Relaxed structures: Pd5Zn3

Biaxial strain was applied to Pd5Zn3 in the (010) plane. Positive strain is tensile. Indices refer to the conventional cell of the ordered crystal (Cmmm). On the tetragonal axes of the simpler crystal in which Zn and Pd aren't told apart, (010) is of the type {110}. The atoms and the rest of the lattice relaxed, so that the only stress is the imposed one.

Pd5Zn3 (Cmmm), relaxed in r2SCAN (VASP):
{"group": "Cmmm", "cell": {"a": 6.848, "b": 8.221, "c": 4.073}, "sites": [["Pd", "2a", 0, 0, 0], ["Pd", "4e", 0.25, 0.25, 0], ["Pd", "4h", 0.2214, 0.5, 0.5], ["Zn", "2b", 0, 0.5, 0], ["Zn", "4j", 0, 0.2265, 0.5]]}

Pd5Zn3 (Cmmm), -3% biaxial strain in the (010) plane, relaxed in r2SCAN (VASP):
{"group": "Cmmm", "cell": {"a": 6.643, "b": 8.512, "c": 3.95}, "sites": [["Pd", "2a", 0, 0, 0], ["Pd", "4e", 0.25, 0.25, 0], ["Pd", "4h", 0.2232, 0.5, 0.5], ["Zn", "2b", 0, 0.5, 0], ["Zn", "4j", 0, 0.2284, 0.5]]}

Pd5Zn3 (Cmmm), -3% biaxial strain in the (010) plane, relaxed in PBEsol (VASP):
{"group": "Cmmm", "cell": {"a": 6.614, "b": 8.42, "c": 3.921}, "sites": [["Pd", "2a", 0, 0, 0], ["Pd", "4e", 0.25, 0.25, 0], ["Pd", "4h", 0.2244, 0.5, 0.5], ["Zn", "2b", 0, 0.5, 0], ["Zn", "4j", 0, 0.229, 0.5]]}

Pd5Zn3 (Cmmm), -1.5% biaxial strain in the (010) plane, relaxed in r2SCAN (VASP):
{"group": "Cmmm", "cell": {"a": 6.746, "b": 8.366, "c": 4.012}, "sites": [["Pd", "2a", 0, 0, 0], ["Pd", "4e", 0.25, 0.25, 0], ["Pd", "4h", 0.2223, 0.5, 0.5], ["Zn", "2b", 0, 0.5, 0], ["Zn", "4j", 0, 0.2275, 0.5]]}

Pd5Zn3 (Cmmm), -1.5% biaxial strain in the (010) plane, relaxed in PBEsol (VASP):
{"group": "Cmmm", "cell": {"a": 6.717, "b": 8.278, "c": 3.981}, "sites": [["Pd", "2a", 0, 0, 0], ["Pd", "4e", 0.25, 0.25, 0], ["Pd", "4h", 0.2236, 0.5, 0.5], ["Zn", "2b", 0, 0.5, 0], ["Zn", "4j", 0, 0.2283, 0.5]]}

Pd5Zn3 (Cmmm), +1.5% biaxial strain in the (010) plane, relaxed in r2SCAN (VASP):
{"group": "Cmmm", "cell": {"a": 6.952, "b": 8.072, "c": 4.134}, "sites": [["Pd", "2a", 0, 0, 0], ["Pd", "4e", 0.25, 0.25, 0], ["Pd", "4h", 0.2201, 0.5, 0.5], ["Zn", "2b", 0, 0.5, 0], ["Zn", "4j", 0, 0.2251, 0.5]]}

Pd5Zn3 (Cmmm), +1.5% biaxial strain in the (010) plane, relaxed in PBEsol (VASP):
{"group": "Cmmm", "cell": {"a": 6.921, "b": 7.993, "c": 4.103}, "sites": [["Pd", "2a", 0, 0, 0], ["Pd", "4e", 0.25, 0.25, 0], ["Pd", "4h", 0.2217, 0.5, 0.5], ["Zn", "2b", 0, 0.5, 0], ["Zn", "4j", 0, 0.2261, 0.5]]}

Pd5Zn3 (Cmmm), +3% biaxial strain in the (010) plane, relaxed in r2SCAN (VASP):
{"group": "Cmmm", "cell": {"a": 7.054, "b": 7.925, "c": 4.195}, "sites": [["Pd", "2a", 0, 0, 0], ["Pd", "4e", 0.25, 0.25, 0], ["Pd", "4h", 0.2188, 0.5, 0.5], ["Zn", "2b", 0, 0.5, 0], ["Zn", "4j", 0, 0.2236, 0.5]]}

Pd5Zn3 (Cmmm), +3% biaxial strain in the (010) plane, relaxed in PBEsol (VASP):
{"group": "Cmmm", "cell": {"a": 7.023, "b": 7.847, "c": 4.163}, "sites": [["Pd", "2a", 0, 0, 0], ["Pd", "4e", 0.25, 0.25, 0], ["Pd", "4h", 0.2205, 0.5, 0.5], ["Zn", "2b", 0, 0.5, 0], ["Zn", "4j", 0, 0.2245, 0.5]]}

Pd5Zn3 (Cmmm), +3% biaxial strain in the (010) plane, other dimensions held, relaxed in r2SCAN (VASP):
{"group": "Cmmm", "cell": {"a": 7.054, "b": 8.221, "c": 4.195}, "sites": [["Pd", "2a", 0, 0, 0], ["Pd", "4e", 0.25, 0.25, 0], ["Pd", "4h", 0.2194, 0.5, 0.5], ["Zn", "2b", 0, 0.5, 0], ["Zn", "4j", 0, 0.2245, 0.5]]}

Pd5Zn3 (Cmmm), +3% biaxial strain in the (010) plane, other dimensions held, relaxed in PBEsol (VASP):
{"group": "Cmmm", "cell": {"a": 7.023, "b": 8.137, "c": 4.163}, "sites": [["Pd", "2a", 0, 0, 0], ["Pd", "4e", 0.25, 0.25, 0], ["Pd", "4h", 0.2206, 0.5, 0.5], ["Zn", "2b", 0, 0.5, 0], ["Zn", "4j", 0, 0.2242, 0.5]]}
